Relaxed structures from a DFT study of a free-standing (100) film of 6 cation layers cut from polar orthorhombic (Pca21) ZrO2; polar axis c, at -3% biaxial strain, bare

They can include metastable forms, forms that only their symmetry keeps from distorting, and reference structures, such as a clean host or a free molecule. Many lattices were held, and may come from another functional. Learned potentials proposed many of the starting structures, and made any amorphous part.

A bulk crystal (ZrO2), relaxed in r2SCAN+rVV10 with the lattice of the film's plane held:
{"group": "Pca2_1", "cell": {"a": 5.382, "b": 4.91, "c": 4.932}, "sites": [["O", "4a", 0.1207, 0.0865, 0.6289], ["O", "4a", 0.2389, 0.549, 0.9844], ["Zr", "4a", 0.0342, 0.2705, 0.2357]]}

A film (24 O and 12 Zr atoms), relaxed in r2SCAN+rVV10:
36
Lattice="4.9104 0 0 0 4.9321 0 0 0 29.7" pbc="T T F"
O 2.431 2.398 6.978
O 0.039 0.16 7.168
Zr 1.259 3.67 7.93
Zr 3.618 1.263 8.151
O 4.662 2.833 8.843
O 2.318 4.887 9.135
O 2.306 2.425 9.641
O 4.62 0.451 10.021
Zr 3.613 3.66 10.618
Zr 1.311 1.204 10.948
O 0.354 2.987 11.514
O 2.652 4.887 11.984
O 2.666 2.422 12.284
O 0.367 0.556 12.791
Zr 1.32 3.65 13.323
Zr 3.593 1.19 13.672
O 4.535 3.038 14.196
O 2.243 4.885 14.729
O 2.243 2.419 14.971
O 4.535 0.572 15.504
Zr 3.593 3.656 16.028
Zr 1.319 1.184 16.377
O 0.367 3.022 16.909
O 2.666 4.889 17.416
O 2.652 2.421 17.716
O 0.353 0.521 18.186
Zr 1.31 3.67 18.752
Zr 3.612 1.194 19.082
O 4.619 2.917 19.679
O 2.306 4.892 20.059
O 2.318 2.421 20.565
O 4.662 0.368 20.857
Zr 3.617 3.729 21.549
Zr 1.259 1.204 21.77
O 0.04 2.628 22.532
O 2.431 4.864 22.722
